Relaxed surfaces of KBa5Sn4Sc4 (P4/mmm)

Miller indices refer to the conventional cell with roughly a = 4.8 Å, c = 23.3 Å. A slab's termination, or an adsorbate's site, needn't be the most stable one. Unless it was free, the lattice is the bulk crystal's, which may come from another functional.

A (001) slab (5 Ba, 1 K, 4 Sc and 4 Sn atoms, net moment 3.3 μB), relaxed in r2SCAN+rVV10 with the first 7 atoms held:
14
Lattice="4.8852 0 0 0 4.8852 0 0 0 35.5724" pbc="T T F"
Sc 2.443 0 13.7
Sc 0 2.443 13.7
Sn 2.443 2.443 15.443
Ba 0 0 16.64
Ba 2.443 2.443 19.187
Ba 0 0 21.733
Sn 2.443 2.443 22.931
K 0 0 7.516
Ba 2.443 2.443 10.7
Sn 0 0 11.97
Sc 2.443 0 24.705
Sc 0 2.443 24.705
Sn 0 0 26.49
Ba 2.443 2.443 27.703

A (001) slab (10 Ba, 2 K, 8 Sc and 8 Sn atoms, net moment 6.5 μB), relaxed in r2SCAN+rVV10:
28
Lattice="4.8852 0 0 0 9.7704 0 0 0 38.3739" pbc="T T F"
K 0 0 7.455
Ba 2.443 2.435 10.673
Ba 2.443 7.335 10.673
Sn 0 4.885 11.927
Sn 0 0 11.952
Sc 2.443 0 13.684
Sc 0 2.45 13.685
Sc 2.443 4.885 13.67
Sc 0 7.32 13.685
Sn 2.443 2.447 15.433
Sn 2.443 7.324 15.433
Ba 0 0 16.626
Ba 0 4.885 16.644
Ba 2.443 2.443 19.187
Ba 2.443 7.328 19.187
Ba 0 0 21.73
Ba 0 4.885 21.748
Sn 2.443 2.439 22.941
Sn 2.443 7.332 22.941
Sc 2.443 0 24.704
Sc 0 2.435 24.689
Sc 2.443 4.885 24.69
Sc 0 7.336 24.689
Sn 0 0 26.446
Sn 0 4.885 26.422
Ba 2.443 2.45 27.701
Ba 2.443 7.32 27.701
K 0 4.885 30.919

A (102) slab (15 Ba, 3 K, 12 Sc and 12 Sn atoms, net moment 9.3 μB), relaxed in r2SCAN+rVV10 with the first 16 atoms held:
42
Lattice="4.8852 0 0 0 24.5976 0 0 0 29.3672" pbc="T T F"
Ba 0 10.755 12.383
Ba 2.443 17.175 12.501
Sn 0 24.452 12.989
Ba 2.443 7.448 13.613
Sc 2.443 13.454 13.551
Sc 2.443 1.442 13.676
Sn 0 15.041 14.238
Ba 2.443 22.318 14.726
Ba 0 4.14 14.844
Sn 2.443 10.884 15.101
Sc 0 12.483 15.793
Sc 0 0.472 15.917
K 0 18.776 15.855
Sn 2.443 2.071 16.61
Ba 0 8.814 16.867
Ba 2.443 15.235 16.984
Ba 0 13.249 7.823
Sn 0 2.092 8.692
Ba 2.443 9.622 8.844
Sc 2.443 3.415 9.181
Sc 2.443 15.508 9.295
Sn 0 16.817 9.824
Ba 0 6.019 10.248
Ba 2.443 24.425 10.166
K 0 20.262 10.307
Sn 2.443 12.778 10.54
Sc 0 14.338 11.376
Sc 0 2.468 11.547
Sn 2.443 4.062 12.12
Sn 0 22.452 17.423
Sc 2.443 11.553 17.973
Sc 2.443 24.013 18.024
Ba 2.443 5.656 18.505
Sn 0 13.072 18.777
Ba 2.443 20.426 19.204
Ba 0 1.917 19.516
Sn 2.443 9.045 19.544
Sc 0 10.38 20.091
Sc 0 22.965 20.377
K 0 16.568 20.647
Sn 2.443 24.257 20.909
Ba 2.443 12.722 21.467

A (113) slab (20 Ba, 4 K, 16 Sc and 16 Sn atoms, net moment 12.1 μB), relaxed in r2SCAN+rVV10 with the first 19 atoms held:
56
Lattice="6.9087 0 0 3.4544 24.839 0 0 0 28.3499" pbc="T T F"
Ba 3.454 23.061 12.208
Sn 3.454 15.375 12.481
Ba 3.454 7.375 12.609
Sn 6.909 24.215 12.738
Ba 6.909 16.528 13.01
Sc 5.182 13.083 13.329
Sc 8.636 13.083 13.329
Ba 6.909 9.69 13.671
Sn 6.909 2.531 14.186
Sn 3.454 10.778 14.171
K 3.454 19.074 14.179
Ba 3.454 3.62 14.686
Sc 1.727 0.227 15.029
Sc 5.182 0.227 15.029
Ba 6.909 21.62 15.348
Sn 6.909 13.934 15.62
Ba 6.909 5.934 15.748
Sn 3.454 22.773 15.877
Ba 3.454 15.087 16.149
K 3.454 22.362 7.647
Sn 6.909 5.462 8.147
Ba 3.454 6.38 8.227
Sc 1.634 3.183 8.927
Sc 5.275 3.183 8.927
Ba 6.909 8.859 9.213
Ba 6.909 24.573 9.196
Sn 6.909 16.695 9.514
Sn 6.909 0.746 9.554
Ba 3.454 17.675 9.615
Sc 5.247 14.474 10.296
Sc 8.571 14.474 10.296
Ba 3.454 11.05 10.543
K 6.909 20.259 10.504
Sn 6.909 12.098 11.003
Sn 3.454 4.031 11.1
Ba 6.909 5.201 11.688
Sc 1.714 1.701 11.878
Sc 5.194 1.701 11.878
Sc 1.687 11.586 16.455
Sc 5.221 11.586 16.455
Ba 3.454 8.129 16.706
Sn 6.909 9.235 17.255
Sn 3.454 1.19 17.352
K 6.909 17.914 17.61
Ba 6.909 2.247 17.814
Sc 5.245 23.654 18.065
Sc 8.572 23.654 18.065
Sn 3.454 12.418 18.716
Ba 3.454 20.445 18.71
Sn 6.909 21.414 18.835
Ba 3.454 4.442 19.154
Ba 6.909 13.591 19.198
Sc 1.751 10.109 19.485
Sc 5.157 10.109 19.485
Ba 6.909 6.899 20.128
Sn 3.454 7.849 20.219

A (103) slab (15 Ba, 3 K, 12 Sc and 12 Sn atoms, net moment 8.3 μB), relaxed in r2SCAN+rVV10 with the first 16 atoms held:
42
Lattice="4.8852 0 0 0 26.9141 0 0 0 27.8151" pbc="T T F"
Sc 2.443 26.458 11.72
Ba 0 8.942 11.997
Ba 2.443 22.613 12.136
Ba 2.443 5.477 12.659
K 0 18.934 12.659
Ba 2.443 15.254 13.183
Ba 0 2.011 13.322
Sc 2.443 11.409 13.599
Sc 0 25.128 13.769
Sn 0 12.86 14.54
Sn 2.443 8.617 14.698
Sn 2.443 26.59 14.718
Sn 0 22.348 14.876
Sc 0 10.079 15.647
Sc 2.443 23.798 15.818
Ba 0 6.282 16.095
Ba 0 12.185 7.907
Ba 2.443 25.735 8.133
Ba 2.443 8.454 8.274
K 0 21.786 8.329
Ba 0 4.54 9.116
Ba 2.443 17.722 9.118
Sc 2.443 14.038 9.866
Sc 0 0.856 9.967
Sn 0 15.504 10.399
Sn 2.443 2.343 10.492
Sn 2.443 11.177 10.529
Sn 0 24.925 10.719
Sc 0 12.659 11.581
Ba 2.443 19.933 16.211
Ba 2.443 2.874 17.142
Ba 2.443 12.458 17.335
Ba 0 26.064 17.542
K 0 16.45 17.609
Sc 2.443 8.709 17.716
Sc 0 22.377 17.868
Sn 0 9.992 18.561
Sn 2.443 23.656 18.737
Sn 2.443 5.992 18.778
Sn 0 19.694 18.918
Sc 0 7.3 19.628
Sc 2.443 20.962 19.79

A (112) slab (20 Ba, 4 K, 16 Sc and 16 Sn atoms, net moment 11.9 μB), relaxed in r2SCAN+rVV10:
56
Lattice="6.9087 0 0 0 23.6075 0 0 0 28.0918" pbc="T T F"
Ba 3.454 7.205 8.164
Sn 0 17.897 8.228
Ba 3.454 18.779 8.159
Sn 0 6.315 8.273
K 0 21.646 8.677
Ba 0 9.828 8.795
Sc 1.635 15.712 9.2
Sc 5.273 15.712 9.2
Sc 1.662 4.167 9.338
Sc 5.247 4.167 9.338
Ba 3.454 12.276 9.745
Ba 3.454 0.705 9.994
Sn 0 13.33 10.041
Sn 0 1.847 10.259
Sn 3.454 16.802 11.278
Sn 3.454 5.339 11.404
Ba 0 6.509 11.827
Ba 0 18.042 11.754
Sc 1.698 14.566 12.249
Sc 5.21 14.566 12.249
K 3.454 20.555 12.196
Ba 3.454 8.864 12.281
Sc 1.726 3.102 12.42
Sc 5.183 3.102 12.42
Ba 0 11.208 13.017
Ba 0 23.309 13.193
Sn 3.454 12.453 13.435
Sn 3.454 0.97 13.599
Sn 0 15.561 14.492
Sn 0 4.078 14.657
Ba 3.454 16.829 14.899
Ba 3.454 5.323 15.074
Sc 1.729 13.429 15.672
Sc 5.18 13.429 15.672
Sc 1.756 1.965 15.843
Sc 5.153 1.965 15.843
Ba 0 7.667 15.811
K 0 19.583 15.896
Ba 3.454 10.022 16.264
Ba 3.454 22.096 16.338
Sn 0 11.192 16.688
Sn 0 23.336 16.813
Sn 3.454 14.684 17.833
Sn 3.454 3.201 18.051
Ba 0 15.826 18.097
Ba 0 4.255 18.346
Sc 1.793 12.364 18.754
Sc 5.116 12.364 18.754
Sc 1.819 0.819 18.892
Sc 5.09 0.819 18.892
Ba 3.454 6.703 19.297
K 3.454 18.493 19.414
Sn 3.454 10.216 19.819
Ba 0 9.326 19.928
Ba 0 21.359 19.933
Sn 3.454 22.242 19.864

A (203) slab (25 Ba, 5 K, 20 Sc and 20 Sn atoms, net moment 16.5 μB), relaxed in r2SCAN+rVV10 with the first 30 atoms held:
70
Lattice="4.8852 0 0 0 47.467 0 0 0 29.25" pbc="T T F"
Sc 0 15.2 12.214
Sc 2.443 38.934 12.214
Ba 2.443 0.402 12.547
Sn 0 40.579 12.748
Ba 2.443 32.961 12.843
Sn 0 25.342 12.938
Ba 2.443 18.052 13.14
Sc 0 3.254 13.472
Sc 2.443 26.988 13.472
Ba 0 11.649 13.629
Sn 2.443 4.912 14.01
Sn 2.443 36.522 13.999
K 0 44.45 14.005
Ba 0 29.784 14.38
Sc 2.443 14.446 14.537
Sc 0 38.18 14.537
Ba 2.443 23.381 14.87
Sn 0 16.091 15.071
Ba 2.443 8.473 15.166
Sn 0 0.855 15.262
Ba 2.443 41.031 15.463
Sc 2.443 2.5 15.796
Sc 0 26.233 15.796
Ba 0 34.629 15.953
Sn 2.443 12.034 16.322
K 0 19.963 16.328
Sn 2.443 27.891 16.334
Ba 0 5.297 16.703
Sc 0 13.692 16.861
Sc 2.443 37.425 16.861
Ba 2.443 2.588 7.905
Ba 0 13.649 8.851
Sc 0 5.029 9.094
K 0 46.192 9.149
Sn 2.443 38.416 9.392
Sn 2.443 6.422 9.487
Sc 0 39.773 9.843
Ba 2.443 9.933 10.02
Sc 2.443 16.159 9.99
Ba 2.443 25.335 10.269
Sn 0 2.384 10.547
Sn 0 17.528 10.48
K 0 21.076 10.794
Ba 2.443 42.43 10.811
Ba 0 36.323 11.066
Sc 2.443 4.02 11.227
Sc 0 27.922 11.278
Sn 2.443 13.613 11.587
Sn 2.443 29.357 11.735
Ba 0 6.934 12.138
Ba 2.443 46.253 17.126
Sn 0 38.966 17.429
Sn 0 23.893 17.501
Ba 2.443 16.377 17.938
Ba 2.443 31.575 17.948
Sc 0 1.789 18.034
Sc 2.443 25.308 17.973
Ba 0 10.221 18.374
Sn 2.443 35.085 18.635
Sn 2.443 3.433 18.73
Ba 0 27.83 19.101
Sc 0 36.483 19.111
Sc 2.443 12.916 19.213
Sn 0 14.297 19.656
Sn 0 46.89 19.753
K 0 43.438 20.032
Ba 2.443 6.721 20.14
Ba 2.443 39.136 20.106
Sc 2.443 0.789 20.158
Ba 0 3.169 21.466

A (203) slab (25 Ba, 5 K, 20 Sc and 20 Sn atoms, net moment 12.2 μB), relaxed in r2SCAN+rVV10 with the first 26 atoms held:
70
Lattice="4.8852 0 0 0 47.467 0 0 0 27.4163" pbc="T T F"
Ba 2.443 0.402 11.621
Sn 0 40.579 11.822
Ba 2.443 32.961 11.917
Sn 0 25.342 12.013
Ba 2.443 18.052 12.214
Sc 0 3.254 12.547
Sc 2.443 26.988 12.547
Ba 0 11.649 12.704
Sn 2.443 4.912 13.085
Sn 2.443 36.522 13.073
K 0 44.45 13.079
Ba 0 29.784 13.454
Sc 2.443 14.446 13.612
Sc 0 38.18 13.612
Ba 2.443 23.381 13.944
Sn 0 16.091 14.146
Ba 2.443 8.473 14.241
Sn 0 0.855 14.336
Ba 2.443 41.031 14.537
Sc 2.443 2.5 14.87
Sc 0 26.233 14.87
Ba 0 34.629 15.027
Sn 2.443 12.034 15.397
K 0 19.963 15.402
Sn 2.443 27.891 15.408
Ba 0 5.297 15.778
Ba 0 13.644 7.947
K 0 46.778 8.022
Sc 0 4.867 8.065
Sn 2.443 6.358 8.493
Sn 2.443 38.42 8.538
Ba 0 31.257 8.809
Sc 0 39.752 8.938
Ba 2.443 9.865 9.041
Sc 2.443 16.13 9.091
Ba 2.443 25.234 9.317
K 0 20.997 9.514
Sn 0 17.474 9.571
Sn 0 2.448 9.716
Ba 2.443 42.455 9.828
Ba 0 36.212 10.078
Sc 2.443 3.976 10.209
Sc 0 27.812 10.451
Sn 2.443 29.388 10.612
Sn 2.443 13.586 10.679
Ba 0 6.866 11.145
Sc 0 15.164 11.354
Sc 2.443 38.961 11.368
Sc 0 13.674 15.858
Sc 2.443 37.406 15.87
Ba 2.443 46.315 16.253
Sn 0 38.949 16.498
Sn 0 23.822 16.755
Sc 2.443 25.39 16.92
Ba 2.443 16.506 17.049
Ba 2.443 31.551 17.031
Sc 0 1.795 17.186
Ba 0 10.216 17.5
Sn 2.443 3.324 17.72
Sn 2.443 35.08 17.686
Ba 0 27.842 18.173
Sc 0 36.471 18.166
Sc 2.443 12.964 18.269
Ba 2.443 21.896 18.382
Sn 0 14.315 18.66
Sn 0 46.924 18.904
K 0 43.413 18.998
Ba 2.443 39.114 19.149
Ba 2.443 6.372 19.232
Sc 2.443 0.906 19.359
